Relaxed structures from a DFT study of an O vacancy holding one H in amorphous In-Ga oxide (In:Ga = 1:1)

They can include metastable forms and reference structures, such as a clean host or a free molecule. Learned potentials proposed many of the starting structures, and made any amorphous part.

A periodic cell (Ga36HIn36O107, charge -1), relaxed in HSE06:
180
Lattice="13.1439 0 0 0 13.1439 0 0 0 13.1439" pbc="T T T"
Ga 3.628 6.308 0.101
In 10.28 7.439 0.119
O 3.838 12.843 0.151
O 6.251 8.133 0.283
Ga 12.685 10 0.29
O 5.38 5.351 0.419
Ga 4.621 3.566 0.501
O 0.115 4.186 0.472
In 3.134 10.857 0.541
Ga 7.894 0.367 0.616
O 12.563 1.003 0.569
O 9.384 5.554 0.559
In 7.599 10.013 0.613
In 7.32 6.324 0.7
O 11.988 6.438 0.808
O 11.478 11.477 0.883
Ga 8.239 3.25 1.102
In 11.26 4.261 1.125
O 8.71 8.232 1.147
O 1.18 10.871 1.124
In 0.932 2.407 1.344
H 7.238 4.405 1.343
O 3.679 7.488 1.54
In 3.902 1.255 1.61
O 7.865 12.005 1.698
O 7.373 1.744 1.763
O 9.835 3.039 1.927
O 12.542 9.023 1.896
Ga 11.952 13.005 1.871
In 5.368 8.438 2.196
O 4.343 10.546 2.236
O 2.057 0.959 2.49
O 10.371 0.412 2.704
O 6.81 6.854 2.724
O 6.929 9.735 2.687
O 12.351 2.677 2.768
O 1.861 3.717 2.847
In 12.234 7.231 2.813
O 5.354 0.456 2.96
In 0.425 10.432 3.018
In 6.116 11.7 3.038
O 11.469 5.241 3.239
In 2.738 7.056 3.32
In 8.537 8.285 3.25
O 9.736 10.043 3.277
O 12.958 12.403 3.301
Ga 6.284 2.047 3.392
O 4.14 5.4 3.351
Ga 10.65 2.168 3.473
O 6.789 3.883 3.619
O 0.812 6.409 3.631
O 2.08 9.201 3.605
In 9.375 12.008 3.608
Ga 5.969 5.52 3.7
In 0.147 4.316 3.833
Ga 3.287 3.886 3.942
Ga 3.654 10.2 3.942
O 10.474 7.487 4.018
O 4.457 8.359 4.142
In 1.406 0.22 4.329
O 4.571 2.631 4.35
O 9.758 3.498 4.642
Ga 10.213 5.565 4.598
O 2.649 11.68 4.657
O 8.378 5.681 4.777
O 12.774 9.484 4.76
O 7.559 12.044 4.773
O 7.405 1.828 4.909
O 5.18 10.873 4.863
In 10.722 9.498 5.013
Ga 7.95 3.75 5.134
O 11.027 1.362 5.21
O 8.244 8.61 5.298
O 5.784 6.101 5.433
O 10.528 11.602 5.367
O 12.851 3.48 5.627
O 2.535 4.325 5.596
In 1.417 8.975 5.578
O 2.29 1.562 5.695
O 2.744 7.214 5.669
Ga 4.618 7.466 5.847
In 6.887 10.111 5.808
Ga 7.052 0.349 5.88
Ga 4.101 1.81 5.926
Ga 11.519 12.97 6.047
O 5.203 0.353 6.172
O 0.241 12.907 6.17
In 7.557 6.786 6.326
O 10.695 5.285 6.361
In 3.84 11.788 6.443
In 10.976 3.081 6.473
In 1.276 3.12 6.831
Ga 2.465 5.748 6.764
O 5.92 8.376 6.774
O 2.875 9.906 6.765
O 7.317 4.263 6.917
O 10.788 8.883 7.011
O 0.868 8.257 7.408
O 7.718 0.08 7.59
O 9.293 2.312 7.564
O 4.18 2.588 7.637
O 4.096 5.972 7.567
O 7.807 10.063 7.684
O 5.415 11.199 7.695
Ga 1.027 0.124 7.815
O 11.017 0.076 7.849
O 1.164 5.075 7.819
O 2.9 13.076 7.888
O 8.716 7.15 8.043
Ga 12.329 8.525 7.975
Ga 9.227 8.982 7.998
In 5.346 4.343 8.16
In 10.604 5.609 8.348
Ga 2.495 8.908 8.278
O 0.66 1.872 8.362
Ga 8.227 3.498 8.442
Ga 9.338 0.622 8.537
O 11.641 3.738 8.481
Ga 6.424 12.432 8.615
In 5.899 9.404 8.691
Ga 3.91 1.161 8.897
O 12.124 6.888 8.879
O 4.122 8.379 8.927
O 0.373 12.088 9.029
O 11.91 9.665 9.338
In 11.501 11.75 9.334
O 6.685 3.269 9.405
O 6.043 6.107 9.368
O 9.073 4.807 9.475
Ga 0.643 5.79 9.535
Ga 4.044 6.577 9.497
O 9.445 12.009 9.52
O 5.538 0.574 9.608
Ga 12.694 2.786 9.623
O 2.15 6.859 9.727
O 1.763 9.507 9.748
O 9.134 9.102 9.847
O 3.964 4.657 9.974
O 8.903 1.578 10.143
In 7.912 7.162 10.092
O 6.728 11.315 10.055
O 3.004 1.69 10.368
O 0.718 4.06 10.374
Ga 8.457 10.736 10.399
O 6.485 8.681 10.552
In 1.471 11.248 10.615
O 11.845 1.575 10.754
In 11.674 8.208 10.794
O 3.438 12.137 10.835
In 6.861 1.949 11.012
In 2.601 3.536 11.214
O 13.047 6.612 11.216
O 9.986 6.877 11.165
In 5.639 5.068 11.279
In 1.919 8.198 11.421
O 11.621 12.089 11.414
In 9.347 4.835 11.62
O 4.363 6.975 11.562
In 5.367 12.12 11.583
Ga 9.984 1.938 11.666
O 7.5 5.896 11.735
O 1.111 12.87 11.791
Ga 2.761 0.522 11.862
O 0.503 9.718 11.889
Ga 12.623 0.425 11.973
O 5.361 3.105 11.966
Ga 5.237 8.743 11.979
O 10.833 3.543 12.173
O 3.48 9.415 12.238
O 8.815 10.84 12.234
O 6.728 0.346 12.329
O 8.318 2.922 12.366
O 11.178 9.142 12.557
Ga 10.293 11.837 12.645
O 5.821 10.512 12.75
O 9.595 0.452 12.866
O 2.272 2.043 12.856
Ga 0.308 5.857 12.892
O 3.117 4.529 12.959
O 1.809 6.87 13.026

A periodic cell (Ga36In36O108), relaxed in r2SCAN:
180
Lattice="13.1439 0 0 0 13.1439 0 0 0 13.1439" pbc="T T T"
O 2.683 1.96 0.006
Ga 3.653 6.355 0.033
O 3.787 12.598 0.093
In 10.619 7.858 0.346
O 6.267 8.173 0.278
Ga 12.804 10.196 0.254
Ga 4.607 3.642 0.42
O 0.228 4.143 0.382
O 5.45 5.335 0.422
In 2.916 10.647 0.475
Ga 7.898 0.431 0.604
O 12.638 1.012 0.577
In 7.662 10.039 0.604
In 7.282 6.416 0.657
O 8.836 5.078 0.838
O 11.915 6.3 0.815
O 11.479 11.512 0.876
Ga 8.396 3.287 1.087
O 8.779 8.174 1.107
In 11.435 4.108 1.213
O 1.081 11.015 1.35
In 1.029 2.392 1.372
O 3.665 7.535 1.469
O 7.346 1.887 1.649
In 3.76 0.826 1.686
O 12.387 8.933 1.743
O 7.889 12.054 1.676
O 9.954 2.891 1.914
Ga 11.992 13.018 1.89
O 4.624 2.759 1.985
In 5.338 8.51 2.165
O 4.281 10.535 2.169
O 1.929 0.847 2.57
O 6.961 9.753 2.649
O 10.373 0.386 2.673
O 6.794 6.929 2.718
O 12.416 2.637 2.795
O 1.902 3.689 2.817
In 12.275 7.183 2.899
O 5.352 0.417 2.979
In 6.145 11.691 3.037
In 0.214 10.348 3.077
Ga 6.104 2.199 3.207
In 8.501 8.24 3.239
O 9.759 9.999 3.199
O 11.555 5.169 3.272
O 4.154 5.43 3.298
In 2.757 7.059 3.286
O 6.884 3.969 3.404
O 12.806 12.346 3.421
Ga 10.678 2.106 3.495
Ga 5.976 5.547 3.645
O 0.858 6.356 3.625
O 2.015 9.204 3.56
In 9.402 11.975 3.586
Ga 3.386 3.843 3.834
In 0.254 4.265 3.942
Ga 3.606 10.219 3.888
O 10.419 7.408 3.951
O 4.434 8.382 4.111
In 1.311 0.163 4.409
O 4.691 2.781 4.57
O 9.763 3.476 4.613
Ga 10.212 5.489 4.552
O 12.691 9.198 4.7
O 2.606 11.64 4.692
O 7.335 1.886 4.783
O 8.379 5.66 4.779
O 5.163 10.869 4.824
O 7.574 12.053 4.765
Ga 7.925 3.722 5.041
In 10.616 9.405 5.012
O 10.934 1.284 5.217
O 8.296 8.653 5.312
O 5.772 6.095 5.395
O 10.509 11.512 5.389
O 2.429 4.36 5.469
O 12.881 3.276 5.649
O 2.734 7.233 5.609
In 1.433 8.986 5.565
O 2.307 1.508 5.729
Ga 7.057 0.42 5.805
Ga 4.608 7.47 5.823
In 6.894 10.164 5.839
Ga 4.112 1.799 5.979
Ga 11.476 12.907 6.056
O 5.224 0.352 6.209
O 0.2 12.864 6.21
O 10.808 5.252 6.286
In 7.536 6.776 6.313
In 3.846 11.778 6.437
In 10.979 3.029 6.469
Ga 2.427 5.762 6.685
O 5.925 8.381 6.75
O 2.863 9.899 6.817
In 1.354 3.109 6.86
O 7.302 4.272 6.912
O 10.822 8.829 7.001
O 0.883 8.188 7.378
O 7.755 0.092 7.523
O 4.065 6.028 7.504
O 9.269 2.366 7.575
O 5.489 11.195 7.624
O 4.104 2.608 7.683
O 7.853 10.03 7.731
Ga 1.033 0.148 7.816
O 1.159 5.089 7.8
O 11.011 0.1 7.856
O 2.903 13.056 7.923
In 5.348 4.368 8.043
O 8.767 7.113 7.992
Ga 12.373 8.544 7.963
Ga 9.273 8.947 7.976
In 10.596 5.582 8.255
Ga 2.459 8.878 8.319
O 0.702 1.885 8.415
Ga 9.331 0.638 8.516
Ga 8.228 3.56 8.487
O 11.634 3.732 8.48
Ga 6.461 12.457 8.569
In 5.912 9.412 8.678
Ga 3.902 1.139 8.947
O 12.082 6.888 8.864
O 4.113 8.451 9.007
O 0.375 12.108 9.018
O 6.057 6.159 9.245
O 11.926 9.668 9.324
In 11.51 11.749 9.338
O 5.6 0.636 9.548
O 6.679 3.403 9.482
O 9.094 4.899 9.537
Ga 0.632 5.838 9.505
Ga 4.075 6.612 9.461
O 9.45 11.978 9.536
Ga 12.703 2.81 9.623
O 2.165 6.896 9.682
O 1.581 9.523 9.714
O 4.003 4.695 9.885
O 9.259 8.995 9.854
In 7.905 7.095 10.009
O 6.755 11.321 10.012
O 8.899 1.59 10.114
O 3.02 1.765 10.42
O 0.717 4.114 10.378
Ga 8.47 10.66 10.374
O 6.6 8.699 10.518
In 1.621 11.364 10.518
In 11.425 8.122 10.652
O 3.534 12.287 10.668
O 11.825 1.63 10.771
In 6.861 1.924 10.986
In 2.654 3.648 11.116
In 5.72 5.001 11.163
O 13.052 6.71 11.19
In 1.87 8.239 11.381
O 11.695 12.113 11.421
O 4.467 6.922 11.515
Ga 9.982 1.977 11.646
O 9.995 6.916 11.584
In 5.387 12.071 11.582
O 7.502 5.922 11.687
O 1.177 13.035 11.691
In 9.356 4.893 11.762
Ga 2.859 0.566 11.89
O 5.318 3.073 11.948
Ga 5.324 8.732 11.916
Ga 12.653 0.473 11.959
O 3.583 9.374 12.106
O 1.046 10.063 12.171
O 8.915 10.761 12.204
O 6.697 0.346 12.34
O 8.309 2.916 12.325
O 10.841 3.577 12.256
O 11.486 9.314 12.35
Ga 10.316 11.88 12.606
O 5.936 10.48 12.681
O 9.594 0.473 12.826
Ga 0.289 5.851 12.837
O 3.112 4.573 12.904
O 1.799 6.886 12.981

A periodic cell (Ga36HIn36O107, charge +1), relaxed in r2SCAN:
180
Lattice="13.1439 0 0 0 13.1439 0 0 0 13.1439" pbc="T T T"
O 4.851 4.963 0.024
In 10.402 7.411 0.155
O 5.749 7.5 0.198
O 3.759 12.794 0.152
Ga 4.475 3.18 0.313
O 0.068 4.032 0.284
Ga 12.75 9.957 0.417
In 2.72 10.709 0.436
O 12.759 0.918 0.497
O 9.594 5.506 0.518
Ga 7.993 0.428 0.645
In 7.32 6.026 0.765
O 12.204 6.435 0.792
In 8.079 10.114 0.818
O 11.422 11.444 0.92
Ga 8.112 3.363 0.999
In 11.266 4.177 1.101
O 8.654 8.082 1.072
O 0.925 11.213 1.322
In 0.92 2.438 1.37
O 3.344 7.639 1.366
O 7.299 1.8 1.718
O 7.961 12.074 1.775
Ga 12.018 12.983 1.821
O 9.722 3.035 1.866
In 3.733 0.586 1.983
O 4.593 2.551 1.989
In 5.26 8.548 1.955
O 12.439 9.047 2.031
O 4.203 10.598 2.111
O 10.362 0.429 2.545
O 1.857 0.942 2.583
O 6.891 9.669 2.638
O 12.279 2.706 2.692
O 6.714 6.895 2.707
O 1.82 3.742 2.804
H 7.334 4.248 2.816
In 12.223 7.191 2.838
O 9.614 10.015 3.14
In 6.193 11.59 3.073
O 5.351 0.286 3.18
Ga 6.053 2.065 3.247
O 11.447 5.216 3.219
In 8.431 8.189 3.239
In 0.252 10.496 3.181
O 4.057 5.458 3.255
In 2.659 7.124 3.279
Ga 10.56 2.145 3.378
O 6.71 4.014 3.549
O 12.753 12.468 3.453
O 1.993 9.278 3.632
In 9.421 12.035 3.556
Ga 5.807 5.692 3.742
O 0.783 6.404 3.717
Ga 3.297 3.871 3.848
In 0.125 4.31 3.883
Ga 3.591 10.272 3.851
O 10.376 7.437 3.972
O 4.41 8.357 3.962
In 1.257 0.252 4.442
O 4.59 2.746 4.538
O 9.685 3.491 4.593
Ga 10.151 5.517 4.558
O 2.643 11.769 4.631
O 7.253 1.904 4.825
O 8.302 5.646 4.833
O 7.557 12.052 4.778
O 12.674 9.48 4.891
O 5.13 10.808 4.855
In 10.575 9.427 4.964
O 10.855 1.283 5.125
Ga 7.92 3.681 5.235
O 8.269 8.67 5.309
O 10.452 11.529 5.335
O 2.45 4.387 5.49
O 5.682 6.148 5.489
O 12.852 3.235 5.566
In 1.4 9.069 5.638
O 2.767 7.321 5.684
Ga 4.606 7.652 5.733
Ga 7.017 0.398 5.84
O 2.266 1.464 5.898
In 6.921 10.218 5.882
Ga 4.086 1.84 6.041
Ga 11.442 12.921 5.981
O 5.175 0.364 6.217
O 0.16 12.891 6.179
O 10.769 5.24 6.275
In 7.508 6.856 6.334
In 10.946 3.001 6.42
In 3.834 11.806 6.447
Ga 2.473 5.801 6.703
O 5.918 8.445 6.729
In 1.287 3.208 6.846
O 2.774 10.014 6.901
O 7.26 4.2 6.97
O 10.733 8.846 6.994
O 0.83 8.274 7.434
O 9.188 2.289 7.462
O 7.768 13.099 7.499
O 4.032 5.896 7.641
Ga 1.027 0.275 7.727
O 4.096 2.633 7.733
O 1.082 5.174 7.71
O 5.44 11.209 7.688
O 11.02 0.073 7.794
O 7.814 10.053 7.781
Ga 12.284 8.559 7.915
Ga 9.232 8.97 8.04
In 5.359 4.347 8.073
O 8.699 7.139 8.053
O 2.884 13.003 8.122
In 10.548 5.583 8.252
Ga 9.333 0.569 8.445
O 0.657 1.97 8.37
O 11.532 3.684 8.436
Ga 2.402 8.89 8.391
Ga 8.224 3.421 8.532
Ga 6.447 12.434 8.631
In 5.901 9.425 8.725
O 12.043 6.9 8.874
O 4.123 8.421 8.875
O 0.432 12.243 8.99
Ga 3.962 1.196 9.083
O 5.777 0.837 9.32
O 12.01 9.701 9.314
In 11.599 11.788 9.335
Ga 0.572 5.929 9.399
O 6.013 6.106 9.382
O 9.039 4.824 9.46
Ga 4.077 6.628 9.489
O 2.094 7.033 9.467
Ga 12.628 2.814 9.604
O 6.664 3.373 9.551
O 9.519 12.049 9.583
O 9.285 9.111 9.888
O 1.816 9.77 9.872
O 8.936 1.621 10.027
In 2.162 11.75 10.037
In 7.894 7.056 10.107
O 6.742 11.325 10.117
O 3.932 4.801 10.157
O 0.546 4.233 10.311
O 2.907 1.967 10.393
Ga 8.506 10.747 10.416
O 6.568 8.642 10.55
O 11.933 1.48 10.715
In 11.447 8.225 10.664
O 3.926 12.72 10.653
In 6.928 1.69 10.966
In 5.803 4.662 11.132
In 2.417 3.857 11.213
O 0.066 6.864 11.231
O 9.938 6.853 11.196
In 1.928 8.187 11.283
O 11.861 11.989 11.436
O 3.954 7.432 11.47
Ga 10.058 1.896 11.581
In 9.37 4.78 11.602
O 1.446 12.949 11.676
O 7.464 5.761 11.758
Ga 12.87 0.343 11.878
Ga 3.012 0.8 11.895
O 5.34 2.705 11.924
In 5.405 11.793 11.921
O 10.881 3.489 12.042
Ga 5.356 8.774 11.975
O 3.946 10.13 11.959
O 9.016 10.82 12.217
O 8.294 2.868 12.296
O 6.81 0.139 12.388
O 2.185 5.628 12.547
O 11.406 9.092 12.535
Ga 10.434 11.902 12.578
O 9.661 0.469 12.792
Ga 0.342 5.739 12.758
O 1.218 9.377 12.751
O 2.704 2.448 13
O 6.263 10.173 12.99
Ga 3.818 6.486 13.132

A periodic cell (Ga36HIn36O107, charge +1), relaxed in HSE06:
180
Lattice="13.1439 0 0 0 13.1439 0 0 0 13.1439" pbc="T T T"
O 4.849 4.975 0.022
In 10.385 7.413 0.146
O 5.769 7.517 0.208
O 3.736 12.794 0.15
Ga 4.479 3.191 0.301
O 0.046 4.039 0.31
Ga 12.766 9.933 0.425
In 2.735 10.68 0.446
O 12.78 0.912 0.513
O 9.581 5.519 0.511
Ga 7.975 0.416 0.638
In 7.283 5.986 0.764
O 12.187 6.444 0.788
In 8.056 10.12 0.784
O 11.455 11.446 0.9
Ga 8.116 3.353 0.994
In 11.243 4.186 1.093
O 8.685 8.129 1.08
O 0.953 11.167 1.33
In 0.912 2.449 1.386
O 3.36 7.608 1.384
O 7.311 1.795 1.716
O 7.969 12.064 1.77
Ga 12.035 12.97 1.828
O 9.724 3.037 1.87
In 3.732 0.605 1.959
O 4.614 2.54 1.962
In 5.266 8.52 1.972
O 12.448 9.038 2.042
O 4.206 10.559 2.11
O 10.393 0.416 2.577
O 1.876 0.966 2.595
O 6.89 9.674 2.608
O 12.277 2.722 2.694
O 6.729 6.893 2.71
O 1.814 3.748 2.821
H 7.314 4.25 2.825
In 12.208 7.187 2.833
O 5.355 0.268 3.13
In 6.199 11.581 3.072
Ga 6.049 2.05 3.236
O 11.431 5.228 3.224
In 8.449 8.219 3.221
O 9.63 10.025 3.183
In 0.264 10.476 3.182
O 4.057 5.462 3.296
In 2.658 7.119 3.284
Ga 10.57 2.149 3.381
O 12.802 12.449 3.436
O 6.7 4.016 3.555
In 9.422 12.034 3.561
O 0.779 6.41 3.689
O 2 9.274 3.661
Ga 5.815 5.7 3.753
Ga 3.289 3.875 3.868
In 0.108 4.324 3.859
Ga 3.597 10.269 3.851
O 10.375 7.447 3.981
O 4.403 8.345 3.964
In 1.285 0.235 4.438
O 4.566 2.714 4.514
O 9.675 3.489 4.596
Ga 10.139 5.526 4.566
O 2.67 11.771 4.639
O 7.238 1.896 4.816
O 5.143 10.795 4.847
O 7.557 12.05 4.775
O 8.294 5.637 4.851
O 12.686 9.488 4.9
In 10.596 9.442 4.976
O 10.886 1.309 5.135
Ga 7.91 3.677 5.229
O 8.248 8.672 5.283
O 10.47 11.547 5.325
O 2.47 4.371 5.518
O 5.697 6.165 5.497
O 12.83 3.315 5.565
In 1.399 9.056 5.65
O 2.772 7.314 5.713
Ga 4.607 7.656 5.73
Ga 7.002 0.394 5.834
O 2.252 1.475 5.897
In 6.922 10.214 5.871
Ga 4.074 1.835 6.037
Ga 11.447 12.937 5.987
O 5.16 0.354 6.196
O 0.164 12.913 6.165
O 10.725 5.245 6.291
In 7.518 6.894 6.31
In 10.936 3.021 6.415
In 3.84 11.794 6.451
Ga 2.496 5.785 6.718
O 5.911 8.459 6.72
In 1.253 3.216 6.829
O 2.773 10.011 6.893
O 7.249 4.143 6.967
O 10.719 8.863 7.005
O 9.22 2.286 7.493
O 0.817 8.307 7.45
O 7.754 13.12 7.5
Ga 1.029 0.281 7.714
O 4.138 2.617 7.727
O 1.099 5.172 7.717
O 4.045 5.858 7.659
O 5.429 11.213 7.702
O 11.017 0.053 7.797
O 7.798 10.051 7.759
Ga 12.267 8.56 7.928
O 8.668 7.148 8.049
Ga 9.213 8.973 8.049
In 5.381 4.331 8.071
O 2.882 13.01 8.117
In 10.559 5.572 8.264
O 0.661 1.976 8.357
O 11.558 3.695 8.422
Ga 2.407 8.898 8.389
Ga 9.335 0.561 8.45
Ga 8.227 3.419 8.526
Ga 6.45 12.431 8.633
In 5.89 9.424 8.709
O 12.043 6.893 8.875
O 4.123 8.403 8.857
O 0.424 12.234 8.96
Ga 3.966 1.199 9.074
O 5.766 0.814 9.348
O 11.984 9.686 9.334
In 11.598 11.779 9.333
Ga 0.585 5.926 9.401
O 6.011 6.084 9.39
O 6.675 3.366 9.55
O 9.055 4.814 9.455
Ga 4.081 6.618 9.485
O 2.095 7.04 9.468
Ga 12.639 2.82 9.595
O 9.522 12.027 9.559
O 9.241 9.105 9.889
O 1.847 9.787 9.871
O 8.929 1.59 10.044
In 2.138 11.77 10.025
In 7.877 7.068 10.103
O 6.748 11.323 10.113
O 3.929 4.813 10.19
O 0.562 4.23 10.308
O 2.936 1.971 10.397
Ga 8.508 10.753 10.42
O 6.527 8.623 10.523
O 11.938 1.524 10.732
In 11.472 8.199 10.68
O 3.902 12.699 10.661
In 6.926 1.689 10.967
In 5.81 4.663 11.124
In 2.422 3.853 11.211
O 0.077 6.855 11.231
O 9.939 6.86 11.191
In 1.936 8.202 11.267
O 11.841 12.036 11.418
O 3.938 7.436 11.488
Ga 10.035 1.907 11.592
In 9.358 4.796 11.602
O 1.425 12.983 11.639
O 7.462 5.77 11.748
Ga 12.858 0.374 11.881
Ga 3.002 0.794 11.89
O 5.367 2.729 11.925
In 5.393 11.793 11.9
Ga 5.354 8.77 11.979
O 3.951 10.122 11.985
O 10.85 3.503 12.057
O 9.032 10.829 12.215
O 8.292 2.867 12.293
O 6.789 0.141 12.386
O 11.425 9.07 12.537
O 2.172 5.602 12.565
Ga 10.441 11.915 12.584
O 1.227 9.357 12.747
O 9.652 0.473 12.803
Ga 0.334 5.739 12.768
O 6.28 10.189 12.934
O 2.711 2.456 12.992
Ga 3.791 6.475 13.128

A periodic cell (Ga36HIn36O107, charge +1), relaxed in r2SCAN:
180
Lattice="13.1439 0 0 0 13.1439 0 0 0 13.1439" pbc="T T T"
O 13.053 4.048 0.217
O 5.727 7.462 0.196
In 10.478 7.474 0.176
O 3.777 12.759 0.186
Ga 4.359 3.104 0.267
Ga 12.767 9.998 0.431
In 2.716 10.773 0.426
O 12.741 0.944 0.504
O 9.687 5.575 0.525
Ga 7.986 0.534 0.678
In 7.42 6.164 0.78
O 12.297 6.545 0.83
In 8.097 10.167 0.865
O 11.406 11.485 0.937
O 8.682 8.109 1.067
In 11.186 4.152 1.172
In 0.882 2.499 1.325
O 3.357 7.561 1.325
O 0.92 11.24 1.341
O 7.232 1.975 1.633
O 7.941 12.163 1.797
Ga 11.997 13.023 1.835
Ga 7.953 3.751 1.851
In 5.258 8.55 1.941
In 3.683 0.596 1.989
O 4.474 2.62 2.009
O 12.406 9.1 2.038
O 9.646 3.149 2.137
O 4.198 10.577 2.099
O 10.355 0.488 2.587
O 1.827 1.03 2.603
O 6.887 9.697 2.64
O 12.262 2.74 2.699
O 1.8 3.861 2.703
O 6.727 6.953 2.728
In 12.25 7.239 2.871
O 5.354 0.328 3.126
O 9.587 10.051 3.112
In 6.158 11.61 3.07
O 4.16 5.432 3.195
In 2.703 7.061 3.237
In 0.258 10.515 3.2
Ga 6.014 2.111 3.279
O 11.47 5.257 3.265
In 8.435 8.205 3.255
Ga 10.598 2.164 3.5
O 6.838 3.938 3.505
O 12.727 12.481 3.461
O 1.982 9.257 3.601
In 9.399 12.068 3.557
Ga 3.336 3.846 3.694
Ga 5.946 5.59 3.69
O 0.805 6.468 3.782
Ga 3.569 10.251 3.832
In 0.161 4.355 3.901
O 4.399 8.356 3.927
O 10.391 7.479 3.984
In 1.23 0.245 4.43
O 4.595 2.754 4.518
Ga 10.186 5.553 4.619
O 2.643 11.787 4.566
O 9.724 3.512 4.736
O 7.276 1.865 4.829
O 8.33 5.683 4.809
O 5.109 10.801 4.839
O 7.537 12.04 4.778
O 12.666 9.466 4.887
In 10.566 9.451 4.959
O 10.899 1.298 5.201
Ga 7.907 3.685 5.188
O 8.297 8.691 5.323
O 10.433 11.544 5.33
O 2.447 4.368 5.374
O 5.727 6.112 5.434
O 12.844 3.277 5.569
In 1.385 8.935 5.585
O 2.811 7.275 5.651
Ga 4.649 7.609 5.658
Ga 7.01 0.381 5.847
O 2.265 1.444 5.836
In 6.906 10.209 5.858
Ga 4.076 1.813 5.979
Ga 11.441 12.904 6.017
O 5.156 0.342 6.189
O 0.159 12.833 6.193
O 10.794 5.315 6.343
In 7.525 6.848 6.336
In 3.796 11.783 6.413
In 10.963 3.037 6.494
Ga 2.526 5.741 6.633
O 5.926 8.418 6.69
In 1.336 3.172 6.778
O 2.747 9.979 6.822
O 7.28 4.193 6.952
O 10.74 8.906 7.01
O 0.83 8.247 7.43
O 9.212 2.258 7.546
O 7.747 13.078 7.513
O 4.017 2.658 7.644
O 4.059 5.872 7.612
O 1.148 5.13 7.668
O 5.395 11.182 7.672
O 11.011 0.03 7.83
Ga 0.988 0.224 7.75
O 7.784 10.058 7.769
Ga 12.284 8.551 7.914
In 5.354 4.325 8.022
Ga 9.228 9.007 8.037
O 8.73 7.155 8.056
O 2.849 12.983 8.084
O 0.602 1.953 8.28
In 10.516 5.616 8.321
Ga 2.411 8.9 8.345
Ga 9.309 0.535 8.471
Ga 8.198 3.416 8.532
O 11.51 3.714 8.492
Ga 6.389 12.412 8.606
In 5.88 9.403 8.689
O 4.117 8.398 8.838
O 12.094 6.882 8.88
Ga 3.871 1.232 8.977
O 0.427 12.263 9.08
O 5.684 0.85 9.18
Ga 0.626 5.917 9.335
O 12.013 9.672 9.335
O 6.065 6.152 9.364
In 11.598 11.748 9.364
O 6.582 3.337 9.484
O 9.005 4.795 9.502
Ga 4.099 6.607 9.467
O 2.127 7.014 9.464
Ga 12.694 2.831 9.553
O 9.522 12.037 9.615
O 1.847 9.781 9.835
O 9.216 9.123 9.893
O 8.865 1.569 10.098
O 4.029 4.754 10.137
In 7.951 7.204 10.12
O 6.731 11.389 10.131
In 2.185 11.762 10.104
O 2.78 1.951 10.269
O 0.57 4.251 10.273
Ga 8.469 10.766 10.449
O 6.533 8.71 10.544
In 11.613 8.174 10.71
O 3.977 12.69 10.654
O 12.002 1.558 10.753
In 6.716 1.586 10.888
In 5.96 4.743 11.062
In 2.447 3.854 11.159
O 10.051 6.852 11.179
O 0.157 6.883 11.267
In 1.993 8.228 11.276
Ga 10.177 1.73 11.448
O 11.843 12.084 11.45
O 3.974 7.387 11.451
In 9.32 4.839 11.642
O 1.547 13 11.726
O 7.522 5.987 11.778
Ga 12.964 0.356 11.901
Ga 3.213 0.898 11.85
O 4.891 2.058 11.997
O 7.472 3.298 11.976
Ga 5.347 8.763 11.983
O 3.944 10.096 11.971
In 5.417 11.78 11.972
O 9.017 10.832 12.241
O 10.46 3.31 12.268
O 6.886 0.115 12.383
O 11.431 9.157 12.519
O 2.214 5.543 12.583
Ga 10.421 11.933 12.601
O 1.22 9.462 12.696
O 9.648 0.514 12.807
Ga 0.373 5.755 12.804
H 7.254 3.165 12.911
O 2.546 2.507 12.973
O 4.893 4.815 12.979
O 6.276 10.148 13.018
Ga 3.871 6.402 13.1
